Relaxed structures from a DFT study of interstitial H in amorphous In-Ga-Zn oxide (In:Ga:Zn = 3:2:1)

They can include metastable forms and reference structures, such as a clean host or a free molecule. Learned potentials proposed many of the starting structures, and made any amorphous part.

A periodic cell (Ga24HIn36O102Zn12, charge +1), relaxed in r2SCAN:
175
Lattice="13.0886 0 0 0 13.0886 0 0 0 13.0886" pbc="T T T"
O 8.299 9.919 0.04
O 2.81 0.667 0.061
O 5.176 2.936 0.129
O 3.025 10.802 0.262
H 2.745 5.058 0.366
O 3.696 5.281 0.408
Ga 7.575 8.253 0.369
O 10.62 0.391 0.492
In 12.601 7.342 0.549
O 3.205 8.09 0.606
O 10.756 8.305 0.82
O 0.095 1.306 0.85
O 11.717 5.331 1.057
In 7.146 11.505 1.111
O 8.034 4.725 1.202
O 0.481 9.195 1.219
O 5.478 10.284 1.179
Ga 1.831 1.583 1.336
Ga 8.399 2.842 1.384
O 10.208 3.112 1.383
Zn 4.628 6.917 1.42
O 5.641 0.108 1.488
In 3.7 12.296 1.553
Zn 11.555 1.834 1.807
O 2.193 3.34 1.827
In 4.325 3.751 1.82
In 0.642 4.738 1.815
O 10.913 10.821 1.843
O 7.803 7.612 2.115
Zn 2.097 8.388 2.207
O 5.485 5.454 2.333
Zn 10.194 12.529 2.298
Ga 7.261 5.85 2.507
O 0.742 6.715 2.473
O 2.639 0.663 2.703
In 9.85 8.192 2.721
O 8.367 11.976 2.661
In 12.634 10.166 2.836
In 10.559 4.494 2.851
O 7.731 2.27 2.978
O 12.468 3.572 3.047
Zn 4.983 9.644 2.974
Zn 6.069 1.257 3.071
O 4.04 7.957 3.157
O 11.352 0.643 3.31
O 3.786 11.166 3.341
O 10.114 6.303 3.545
O 4.678 2.665 3.614
O 0.564 11.769 3.733
O 1.261 9.109 3.83
O 11.321 9.034 4.002
Ga 12.859 0.235 4.197
O 6.34 10.441 4.167
O 7.367 5.329 4.268
Ga 7.748 12.029 4.405
In 0.687 7.112 4.52
O 6.102 13.027 4.474
In 3.018 1.533 4.579
O 0.853 1.699 4.721
Ga 0.112 3.419 4.705
O 9.776 3.619 4.677
Ga 8.51 2.225 4.803
O 1.142 4.932 4.838
O 8.786 8.286 4.757
In 2.198 10.788 4.761
O 8.892 0.378 4.934
In 5.757 4.11 4.92
O 4.004 5.318 4.867
Ga 3.996 7.221 4.855
Ga 4.901 11.671 4.983
In 8.924 6.208 5.323
In 7.005 9.032 5.511
O 3.27 12.733 5.466
O 6.821 2.454 5.58
O 5.572 7.478 5.74
In 10.264 9.556 5.699
O 2.414 7.394 5.793
O 4.043 10.187 5.825
O 8.508 10.894 5.759
Ga 2.641 4.703 5.935
O 12.294 0.039 5.988
O 12.78 7.499 6.246
O 2.813 2.868 6.253
O 12.302 3.281 6.294
In 10.249 0.125 6.486
Zn 6.019 0.987 6.557
Ga 10.519 3.687 6.601
O 10.427 5.528 6.555
O 1.056 10.485 6.552
O 9.449 2.194 6.752
O 11.108 11.015 6.888
O 5.952 12.128 6.906
O 5.782 4.626 7.024
O 7.868 6.819 7.113
In 0.166 1.624 7.19
Ga 6.091 6.438 7.208
Ga 12.866 11.652 7.182
In 1.273 8.556 7.274
Ga 11.466 6.837 7.357
Zn 3.041 12.552 7.407
O 10.294 8.299 7.472
O 6.756 9.445 7.547
Zn 4.99 10.287 7.511
O 2.426 5.125 7.717
O 4.203 1.022 7.808
In 7.771 11.384 7.797
O 1.152 12.922 7.808
O 9.155 12.935 8.24
O 11.613 1.102 8.394
O 6.661 1.709 8.433
Ga 6.166 3.548 8.511
Zn 0.64 4.824 8.511
In 2.991 2.585 8.562
In 8.274 8.216 8.649
O 12.224 5.926 8.737
In 8.746 1.995 8.759
O 0.853 2.923 8.75
O 10.46 3.696 8.786
O 5.379 6.944 8.805
O 2.727 8.453 8.797
O 12.871 8.658 8.792
O 3.889 11.282 8.774
In 3.356 6.413 9.025
In 11.117 9.736 8.972
O 9.076 10.191 9.059
O 12.314 11.509 9.098
O 7.83 3.961 9.195
In 5.325 0.032 9.296
O 4.586 3.716 9.463
O 6.782 11.75 9.639
Ga 9.349 4.871 9.689
O 9.407 6.704 9.749
In 10.694 12.729 9.787
Ga 3.172 9.947 9.872
O 2.435 0.91 9.987
In 11.745 2.459 10.011
In 0.914 12.595 9.953
O 1.482 5.865 10.234
In 12.915 7.231 10.263
O 9.796 1.446 10.53
O 7.394 8.68 10.548
O 1.761 10.832 10.646
In 5.811 7.411 10.923
O 12.493 0.602 11.007
O 4.018 6.265 11.012
In 7.97 10.742 11.01
O 4.933 0.999 11.104
O 10.802 9.037 11.059
O 4.255 9.162 11.165
Ga 9.954 7.45 11.395
O 9.854 11.708 11.433
O 2.77 3.264 11.543
O 12.387 3.666 11.549
Zn 1.143 4.246 11.476
Ga 3.178 1.453 11.553
In 4.677 4.256 11.605
O 9.541 4.538 11.613
O 6.489 5.36 11.55
O 11.559 6.504 11.751
O 0.775 8.198 11.894
In 2.436 6.939 12.113
Zn 9.157 0.559 12.258
Ga 11.218 4.757 12.449
O 7.39 12.473 12.382
Ga 8.02 5.207 12.486
O 8.607 6.992 12.554
In 1.178 10.218 12.576
O 12.583 11.405 12.622
Ga 12.279 0.117 12.8
In 6.14 1.116 12.762
O 7.981 2.034 12.928
In 10.688 10.292 12.903
O 1.092 5.577 13.017
Ga 4.354 9.475 13.01
O 5.798 7.895 13.074

A periodic cell (Ga24HIn36O102Zn12, charge +1), relaxed in HSE06:
175
Lattice="13.0886 0 0 0 13.0886 0 0 0 13.0886" pbc="T T T"
O 8.286 9.92 0.039
O 2.808 0.677 0.065
O 5.174 2.941 0.106
O 3.004 10.799 0.278
H 2.75 5.043 0.36
O 3.692 5.281 0.397
Ga 7.569 8.258 0.375
O 10.612 0.386 0.5
In 12.6 7.354 0.546
O 3.204 8.089 0.599
O 10.761 8.308 0.844
O 0.093 1.27 0.876
O 11.727 5.353 1.062
In 7.13 11.505 1.101
O 8.029 4.722 1.204
O 0.472 9.189 1.216
O 5.47 10.286 1.171
Ga 1.829 1.587 1.337
Ga 8.41 2.847 1.377
O 10.216 3.12 1.401
Zn 4.632 6.924 1.416
O 5.622 0.104 1.468
In 3.685 12.303 1.548
Zn 11.543 1.812 1.811
O 2.197 3.35 1.799
In 4.336 3.755 1.797
In 0.659 4.754 1.814
O 10.958 10.85 1.814
O 7.807 7.602 2.113
Zn 2.09 8.391 2.202
O 5.492 5.453 2.307
Zn 10.185 12.517 2.309
Ga 7.263 5.84 2.517
O 0.758 6.711 2.493
O 2.655 0.676 2.697
In 9.843 8.158 2.726
O 8.35 11.944 2.653
In 10.588 4.503 2.847
In 12.628 10.163 2.84
O 7.729 2.248 2.953
Zn 4.972 9.665 2.97
Zn 6.054 1.253 3.057
O 12.493 3.619 3.064
O 4.051 7.966 3.157
O 11.355 0.633 3.325
O 3.766 11.178 3.34
O 10.055 6.276 3.548
O 4.684 2.683 3.589
O 1.246 9.12 3.821
O 0.533 11.762 3.779
O 11.269 9.064 3.979
Ga 12.861 0.25 4.224
O 6.328 10.44 4.18
O 7.359 5.317 4.279
Ga 7.722 12.008 4.393
In 0.744 7.105 4.53
O 6.088 13.019 4.459
In 3.033 1.536 4.571
O 9.781 3.564 4.625
O 0.883 1.706 4.697
Ga 0.163 3.42 4.706
Ga 8.49 2.197 4.754
O 8.768 8.281 4.775
In 2.185 10.785 4.765
O 8.869 0.362 4.914
In 5.752 4.1 4.934
O 1.189 4.927 4.86
O 4.042 5.349 4.882
Ga 4.018 7.243 4.859
Ga 4.876 11.686 4.971
In 8.888 6.228 5.34
In 7.003 9.05 5.519
O 3.266 12.75 5.47
O 6.825 2.447 5.561
In 10.253 9.551 5.698
O 2.435 7.469 5.774
O 5.585 7.497 5.758
O 4.031 10.221 5.829
O 8.51 10.895 5.751
Ga 2.695 4.699 5.942
O 12.281 0.097 6.021
O 2.947 2.884 6.225
O 12.8 7.478 6.232
O 12.311 3.272 6.269
In 10.223 0.079 6.437
Ga 10.518 3.662 6.45
O 10.41 5.501 6.525
Zn 6.042 0.982 6.569
O 1.045 10.488 6.557
O 9.491 2.175 6.742
O 11.109 11.041 6.819
O 5.988 12.128 6.909
O 5.812 4.627 7.031
O 7.867 6.817 7.14
Ga 6.089 6.442 7.221
Ga 12.856 11.662 7.175
In 0.112 1.638 7.267
Ga 11.471 6.807 7.325
In 1.259 8.565 7.274
Zn 3.027 12.549 7.417
O 10.322 8.288 7.456
O 6.772 9.453 7.545
Zn 5.005 10.315 7.503
O 2.442 5.232 7.678
O 4.224 0.985 7.838
In 7.79 11.38 7.798
O 1.13 12.921 7.822
O 9.178 12.932 8.212
O 6.689 1.709 8.423
O 11.631 1.13 8.504
Ga 6.177 3.542 8.516
Zn 0.679 4.836 8.477
In 3.034 2.542 8.559
In 8.774 2.016 8.734
O 0.975 2.95 8.655
O 12.246 5.925 8.708
In 8.275 8.219 8.653
O 5.369 6.948 8.811
O 2.706 8.478 8.799
O 12.875 8.648 8.808
O 3.902 11.282 8.785
O 10.434 3.674 8.878
In 3.346 6.462 9.029
In 11.125 9.708 8.988
O 9.096 10.174 9.041
O 12.278 11.501 9.079
O 7.819 3.956 9.221
In 5.356 0.017 9.306
O 4.6 3.678 9.466
O 6.815 11.749 9.637
Ga 9.329 4.869 9.717
O 9.394 6.702 9.758
In 10.669 12.711 9.783
Ga 3.159 9.967 9.878
O 2.401 0.906 10.004
In 0.878 12.602 9.959
In 11.63 2.438 10.132
O 1.482 5.861 10.235
In 12.924 7.207 10.254
O 9.739 1.401 10.536
O 7.379 8.686 10.532
O 1.747 10.85 10.65
In 5.803 7.42 10.927
O 12.469 0.58 11.044
O 4.006 6.279 11.007
In 7.971 10.729 11.013
O 4.925 0.959 11.108
O 10.78 9.038 11.07
O 4.245 9.182 11.168
Ga 9.948 7.446 11.393
O 9.844 11.686 11.428
Ga 3.175 1.445 11.55
O 2.78 3.259 11.543
Zn 1.149 4.241 11.474
O 12.382 3.665 11.581
In 4.67 4.264 11.59
O 9.537 4.562 11.648
O 6.475 5.376 11.563
O 11.561 6.515 11.746
O 0.777 8.188 11.89
In 2.431 6.933 12.123
Zn 9.136 0.529 12.272
O 7.373 12.463 12.383
Ga 11.223 4.782 12.459
Ga 8.005 5.228 12.499
O 8.602 7.006 12.555
In 1.173 10.208 12.571
O 12.58 11.38 12.614
Ga 12.272 0.084 12.827
In 6.131 1.117 12.757
O 7.97 2.011 12.949
In 10.689 10.284 12.907
O 1.092 5.58 13.018
Ga 4.339 9.482 13.009
O 5.798 7.907 13.067

A periodic cell (Ga24HIn36O102Zn12, charge -1), relaxed in r2SCAN:
175
Lattice="13.0886 0 0 0 13.0886 0 0 0 13.0886" pbc="T T T"
O 8.308 9.936 0.042
O 3.055 10.817 0.19
O 2.791 0.66 0.293
O 3.808 5.344 0.313
Ga 7.585 8.274 0.354
O 10.625 0.469 0.454
In 12.606 7.321 0.522
O 3.229 8.114 0.606
O 10.798 8.389 0.865
O 0.149 1.154 0.988
O 11.682 5.47 1.11
In 7.183 11.513 1.088
Ga 8.533 2.852 1.242
O 10.339 3.245 1.187
O 8.01 4.711 1.199
O 0.505 9.161 1.192
O 5.458 10.347 1.173
O 5.762 0.094 1.397
Zn 4.648 6.865 1.378
In 3.818 12.263 1.523
In 4.335 3.778 1.62
Ga 1.83 1.488 1.742
O 11.177 11.058 1.652
Zn 11.617 1.901 1.816
In 0.8 4.733 1.848
O 2.283 3.296 1.856
O 7.792 7.61 2.103
Zn 2.128 8.358 2.225
Zn 10.178 12.578 2.228
O 5.477 5.441 2.413
Ga 7.254 5.845 2.515
O 0.857 6.707 2.479
O 7.98 2.006 2.748
In 9.816 8.196 2.719
O 8.438 11.843 2.661
O 3.184 0.754 2.803
In 10.662 4.589 2.789
In 12.658 10.145 2.794
H 5.208 2.713 2.864
Zn 4.978 9.626 2.945
Zn 6.136 1.284 2.957
O 12.524 3.664 3.043
O 4.04 7.967 3.181
O 11.229 0.701 3.313
O 3.739 11.134 3.331
O 10.114 6.346 3.58
O 0.586 11.749 3.679
O 0.898 1.617 3.777
O 1.223 9.067 3.829
O 11.176 9.243 3.924
Ga 12.804 0.206 4.054
O 6.335 10.488 4.109
O 7.412 5.342 4.271
O 9.801 3.573 4.449
Ga 7.739 12.017 4.364
O 6.06 13.04 4.41
Ga 8.568 2.176 4.577
In 0.855 6.977 4.564
Ga 0.337 3.254 4.67
In 2.868 1.355 4.761
O 1.322 4.851 4.751
O 8.759 8.351 4.76
In 2.164 10.704 4.789
In 5.722 4.213 4.923
Ga 4.007 7.327 4.932
Ga 4.835 11.675 4.896
O 8.849 0.354 4.965
O 4.034 5.491 5.03
O 6.856 2.478 5.205
O 4.047 2.965 5.259
In 8.892 6.313 5.332
In 6.984 9.126 5.52
O 3.184 12.577 5.601
O 5.643 7.539 5.735
In 10.231 9.648 5.703
Ga 2.803 4.302 5.847
O 4.13 10.123 5.756
O 8.418 10.894 5.768
O 12.47 0.199 5.901
O 2.434 7.575 5.859
O 1.669 2.557 6.095
O 12.249 3.194 6.105
Ga 10.522 3.7 6.236
O 12.79 7.469 6.188
Zn 6.212 1.069 6.335
In 10.347 0.26 6.44
O 10.394 5.515 6.501
O 9.429 2.292 6.645
O 1.001 10.485 6.572
O 11.095 11.245 6.665
O 5.961 4.668 7.011
O 5.904 12.327 6.993
O 7.896 6.905 7.139
Ga 12.846 11.725 7.149
Ga 6.12 6.487 7.2
In 0.178 1.698 7.313
Ga 11.479 6.81 7.301
In 1.222 8.562 7.318
O 10.362 8.339 7.443
Zn 4.959 10.325 7.478
O 6.737 9.532 7.572
Zn 2.912 12.59 7.557
O 2.521 4.803 7.663
In 7.755 11.465 7.786
O 3.871 1.152 8.043
O 1.04 12.889 7.979
O 9.117 13.02 8.135
O 6.618 1.782 8.248
O 11.527 1.089 8.32
Zn 0.685 4.768 8.424
Ga 6.141 3.596 8.51
O 12.271 5.885 8.648
In 8.769 2.079 8.674
In 8.281 8.273 8.661
O 3.853 11.235 8.748
O 5.35 6.949 8.771
O 2.719 8.345 8.793
O 10.431 3.672 8.914
O 12.876 8.572 8.868
O 0.678 2.914 9.013
In 3.346 6.265 8.959
O 9.114 10.233 9.014
In 11.133 9.642 9.082
O 12.193 11.443 9.054
In 5.326 0.089 9.15
In 2.833 2.559 9.176
O 7.795 3.951 9.262
O 4.609 3.824 9.496
O 6.813 11.845 9.639
Ga 9.328 4.858 9.75
O 9.403 6.707 9.742
In 10.605 12.719 9.707
Ga 3.189 9.855 9.835
In 11.71 2.44 10.059
In 0.762 12.418 10.106
O 1.498 5.657 10.171
O 2.221 0.75 10.328
In 13.006 7.068 10.278
O 9.718 1.41 10.469
O 7.406 8.715 10.543
O 1.711 10.63 10.577
O 3.975 6.345 10.948
In 5.766 7.478 10.881
O 12.356 0.579 11.007
In 7.965 10.771 10.997
O 4.867 0.855 11.081
O 10.79 9.001 11.102
O 4.382 9.248 11.12
O 2.759 3.16 11.344
Ga 9.988 7.383 11.397
O 9.875 11.674 11.397
Zn 1.075 4.117 11.523
O 6.493 5.462 11.53
In 4.665 4.359 11.594
O 12.318 3.55 11.709
O 9.509 4.573 11.668
O 11.562 6.427 11.736
Ga 3.175 1.326 11.765
O 0.858 8.035 11.919
Zn 9.191 0.58 12.203
In 2.483 6.673 12.324
O 12.707 11.417 12.391
O 7.468 12.487 12.359
Ga 7.989 5.256 12.494
In 1.237 10.1 12.548
In 6.194 1.113 12.643
Ga 11.171 4.671 12.591
O 8.646 7.015 12.589
Ga 12.303 0.092 12.831
O 8.001 2.102 12.794
In 10.753 10.312 12.853
O 5.102 2.866 13.008
O 0.933 5.467 12.996
Ga 4.374 9.475 12.982
O 5.811 7.944 13.063

A periodic cell (Ga24HIn36O102Zn12, charge -1), relaxed in HSE06:
175
Lattice="13.0886 0 0 0 13.0886 0 0 0 13.0886" pbc="T T T"
O 8.289 9.937 0.036
O 3.031 10.803 0.207
O 2.783 0.664 0.284
O 3.804 5.337 0.293
O 10.636 0.424 0.45
Ga 7.578 8.276 0.354
In 12.608 7.316 0.514
O 3.227 8.105 0.603
O 10.795 8.356 0.852
O 0.144 1.145 0.984
O 11.681 5.456 1.085
In 7.16 11.508 1.077
O 8.005 4.716 1.194
O 0.489 9.146 1.196
O 5.452 10.335 1.162
Ga 8.511 2.861 1.255
O 10.317 3.209 1.252
O 5.725 0.081 1.377
Zn 4.654 6.861 1.356
In 3.785 12.267 1.51
In 4.34 3.784 1.602
Ga 1.823 1.501 1.722
O 11.102 10.968 1.693
Zn 11.582 1.846 1.795
O 2.283 3.304 1.839
In 0.808 4.741 1.844
O 7.798 7.608 2.095
Zn 2.122 8.352 2.223
Zn 10.17 12.534 2.233
O 5.488 5.441 2.376
Ga 7.26 5.843 2.523
O 0.862 6.697 2.496
In 9.827 8.172 2.707
O 8.388 11.882 2.651
O 3.144 0.745 2.797
O 7.917 2.033 2.755
In 10.679 4.579 2.787
In 12.644 10.124 2.803
Zn 6.102 1.26 2.939
H 5.155 2.711 2.867
Zn 4.971 9.631 2.94
O 12.549 3.723 3.07
O 4.044 7.967 3.186
O 11.227 0.662 3.304
O 3.72 11.139 3.313
O 10.034 6.309 3.542
O 0.551 11.734 3.694
O 0.881 1.631 3.789
O 1.225 9.075 3.825
O 11.179 9.191 3.931
Ga 12.801 0.211 4.063
O 6.322 10.488 4.116
O 7.385 5.352 4.287
O 9.799 3.544 4.438
Ga 7.724 12.023 4.367
O 6.046 13.039 4.421
Ga 8.546 2.172 4.558
In 0.884 6.98 4.569
In 2.856 1.378 4.745
Ga 0.354 3.276 4.682
O 1.349 4.864 4.777
O 8.755 8.35 4.768
In 2.15 10.712 4.783
Ga 4.023 7.331 4.934
Ga 4.805 11.684 4.854
O 8.836 0.364 4.97
In 5.73 4.203 4.972
O 4.069 5.501 5.066
O 6.868 2.488 5.252
O 4.038 2.976 5.25
In 8.872 6.321 5.334
In 6.992 9.14 5.518
O 3.178 12.606 5.578
In 10.23 9.644 5.693
O 5.644 7.569 5.755
O 4.113 10.17 5.754
O 8.421 10.901 5.756
O 12.451 0.221 5.907
Ga 2.818 4.319 5.864
O 2.447 7.6 5.85
O 1.673 2.561 6.1
O 12.261 3.213 6.108
Ga 10.527 3.695 6.198
O 12.817 7.452 6.184
In 10.338 0.259 6.433
Zn 6.237 1.067 6.367
O 10.392 5.513 6.468
O 0.988 10.484 6.558
O 11.096 11.256 6.614
O 9.47 2.286 6.675
O 5.977 4.676 7.045
O 5.939 12.345 7.042
Ga 12.837 11.731 7.13
Ga 6.116 6.5 7.21
O 7.893 6.911 7.151
In 0.179 1.708 7.309
Ga 11.486 6.802 7.276
In 1.214 8.572 7.306
O 10.389 8.34 7.425
Zn 4.978 10.368 7.463
Zn 2.936 12.607 7.544
O 6.752 9.549 7.558
O 2.541 4.842 7.669
In 7.778 11.463 7.795
O 1.047 12.888 7.952
O 3.9 1.147 8.072
O 9.145 13.01 8.137
O 6.655 1.784 8.28
O 11.561 1.091 8.351
Zn 0.701 4.766 8.427
Ga 6.167 3.592 8.534
O 12.294 5.906 8.628
In 8.804 2.085 8.687
In 8.278 8.277 8.662
O 3.849 11.231 8.748
O 5.333 6.961 8.773
O 2.69 8.36 8.793
O 12.885 8.586 8.872
O 0.715 2.909 9.001
O 10.451 3.671 8.968
In 3.331 6.305 8.962
O 9.127 10.211 8.999
O 12.185 11.44 9.029
In 11.138 9.632 9.083
In 5.361 0.093 9.164
In 2.853 2.545 9.189
O 7.821 3.946 9.275
O 4.634 3.78 9.52
O 6.837 11.839 9.647
O 9.4 6.711 9.746
In 10.617 12.71 9.709
Ga 9.339 4.862 9.767
Ga 3.173 9.869 9.836
In 11.728 2.418 10.069
In 0.779 12.427 10.054
O 1.496 5.672 10.175
O 2.226 0.751 10.324
In 13.021 7.081 10.262
O 9.74 1.392 10.473
O 7.384 8.724 10.522
O 1.704 10.656 10.594
O 3.97 6.344 10.941
In 5.758 7.483 10.878
O 12.384 0.542 11.009
In 7.969 10.765 11
O 4.874 0.828 11.095
O 10.782 9.006 11.101
O 4.354 9.246 11.123
O 2.768 3.15 11.343
Ga 9.988 7.39 11.393
O 9.874 11.654 11.383
Zn 1.092 4.125 11.52
O 6.492 5.471 11.534
In 4.671 4.361 11.589
O 12.329 3.551 11.694
O 9.517 4.597 11.686
O 11.575 6.444 11.71
Ga 3.182 1.317 11.758
O 0.861 8.035 11.918
Zn 9.191 0.57 12.207
In 2.485 6.676 12.319
O 7.465 12.483 12.367
Ga 11.202 4.708 12.544
Ga 7.989 5.275 12.499
O 12.676 11.378 12.466
In 6.195 1.112 12.647
O 8.637 7.032 12.573
In 1.22 10.095 12.552
Ga 12.315 0.069 12.827
O 8 2.08 12.819
In 10.743 10.299 12.86
O 5.114 2.872 13.001
O 0.939 5.478 12.999
O 5.81 7.948 13.048
Ga 4.357 9.473 12.979

A periodic cell (Ga24HIn36O102Zn12, charge +1), relaxed in r2SCAN:
175
Lattice="13.0886 0 0 0 13.0886 0 0 0 13.0886" pbc="T T T"
O 2.804 0.6 0.048
O 8.32 9.93 0.041
O 5.1 2.905 0.067
O 3.028 10.793 0.222
O 3.78 5.347 0.346
Ga 7.611 8.257 0.36
O 10.604 0.373 0.479
In 12.611 7.325 0.523
O 3.251 8.118 0.614
O 10.784 8.315 0.825
O 0.079 1.206 0.87
O 11.659 5.353 1.071
In 7.161 11.514 1.098
O 8.027 4.732 1.19
O 0.494 9.169 1.203
O 5.462 10.335 1.167
Ga 1.809 1.473 1.344
Ga 8.398 2.849 1.37
O 10.207 3.1 1.378
Zn 4.683 6.872 1.364
O 5.657 0.121 1.471
In 3.745 12.249 1.526
O 2.187 3.277 1.588
Zn 11.543 1.811 1.786
In 4.289 3.836 1.76
In 0.675 4.717 1.753
O 10.947 10.846 1.821
O 7.82 7.61 2.111
Zn 2.132 8.385 2.198
Zn 10.195 12.526 2.303
O 5.51 5.446 2.408
O 0.802 6.683 2.448
Ga 7.287 5.848 2.526
O 2.675 0.614 2.693
In 9.866 8.172 2.715
O 8.373 11.964 2.658
In 10.585 4.494 2.836
In 12.645 10.152 2.81
Zn 4.997 9.622 2.944
O 7.722 2.272 2.958
O 12.504 3.576 3.01
Zn 6.042 1.282 3.054
O 4.068 7.945 3.148
O 11.341 0.649 3.319
O 3.783 11.137 3.327
O 4.646 2.698 3.554
O 10.114 6.293 3.553
O 0.554 11.761 3.729
O 1.268 9.096 3.814
O 11.323 9.037 3.985
O 6.339 10.444 4.15
Ga 12.864 0.238 4.182
O 7.403 5.312 4.285
Ga 7.734 12.031 4.391
In 0.715 7.093 4.497
O 6.08 13.031 4.459
In 3.037 1.525 4.552
O 0.88 1.701 4.644
O 9.803 3.594 4.648
Ga 0.129 3.409 4.677
In 2.192 10.783 4.742
Ga 8.504 2.229 4.771
O 1.158 4.921 4.833
Ga 4.017 7.226 4.844
O 8.789 8.287 4.759
O 8.871 0.382 4.918
In 5.751 4.123 4.888
O 4.013 5.326 4.854
Ga 4.883 11.662 4.939
In 8.938 6.22 5.336
O 3.265 12.726 5.447
O 6.809 2.462 5.542
In 7.003 9.035 5.495
O 5.595 7.463 5.736
In 10.268 9.565 5.681
O 8.505 10.896 5.739
O 2.432 7.392 5.785
O 4.051 10.191 5.817
Ga 2.661 4.708 5.92
O 12.314 0.075 5.984
O 2.836 2.868 6.217
O 12.804 7.491 6.226
O 12.311 3.268 6.264
In 10.25 0.12 6.446
Zn 6.023 0.999 6.529
O 10.452 5.52 6.541
O 1.065 10.499 6.544
Ga 10.524 3.678 6.55
O 9.448 2.195 6.728
O 11.112 11.048 6.834
O 5.971 12.157 6.934
O 5.733 4.604 7.05
O 7.877 6.787 7.128
In 0.148 1.634 7.218
Ga 6.095 6.416 7.209
Ga 12.869 11.664 7.166
Ga 11.489 6.832 7.343
In 1.287 8.564 7.253
Zn 3.032 12.541 7.383
O 10.321 8.299 7.451
O 6.769 9.445 7.534
Zn 5.005 10.296 7.495
O 2.475 5.107 7.707
O 4.187 1.018 7.795
In 7.793 11.379 7.781
O 1.155 12.932 7.816
O 9.155 12.947 8.204
O 11.603 1.106 8.407
O 6.634 1.723 8.422
In 2.997 2.601 8.481
Zn 0.654 4.836 8.453
Ga 6.12 3.554 8.562
In 8.296 8.218 8.627
In 8.724 2.002 8.725
O 0.881 2.948 8.721
O 12.25 5.939 8.73
O 10.433 3.691 8.785
O 5.38 6.952 8.792
O 2.741 8.474 8.779
O 12.907 8.65 8.794
O 3.897 11.296 8.752
In 3.346 6.441 9.028
In 11.147 9.714 8.974
O 9.113 10.194 9.031
O 12.311 11.505 9.07
In 5.353 0.003 9.238
O 7.801 3.957 9.204
O 4.544 3.674 9.575
O 6.818 11.744 9.628
Ga 9.324 4.87 9.682
O 9.414 6.7 9.725
In 10.67 12.704 9.758
Ga 3.195 9.96 9.865
O 2.37 1.009 10.004
In 11.658 2.437 10.038
In 0.902 12.604 9.954
O 1.5 5.775 10.19
In 12.997 7.223 10.27
O 9.748 1.419 10.508
O 7.45 8.682 10.537
O 1.774 10.844 10.624
In 5.809 7.482 10.892
O 12.461 0.577 11.004
O 4.018 6.328 10.99
O 10.832 9.034 11.049
In 7.987 10.738 11.003
O 4.933 0.904 11.086
O 4.365 9.256 11.122
Zn 0.993 4.295 11.377
Ga 9.978 7.447 11.355
O 9.866 11.695 11.42
Ga 3.212 1.35 11.55
O 6.545 5.433 11.509
O 12.315 3.601 11.586
O 9.536 4.542 11.604
In 4.74 4.383 11.67
O 11.572 6.497 11.717
O 2.641 3.224 11.813
O 0.898 8.117 11.898
Zn 9.147 0.558 12.249
In 2.496 6.721 12.329
O 7.406 12.48 12.37
Ga 11.199 4.772 12.462
Ga 8.045 5.245 12.485
In 1.2 10.157 12.542
O 8.667 7.01 12.563
O 12.598 11.356 12.58
In 6.147 1.117 12.739
Ga 12.257 0.057 12.788
H 2.599 3.353 12.787
O 7.972 2.055 12.909
In 10.7 10.28 12.896
O 0.896 5.549 12.95
Ga 4.374 9.481 12.981
O 5.835 7.933 13.056
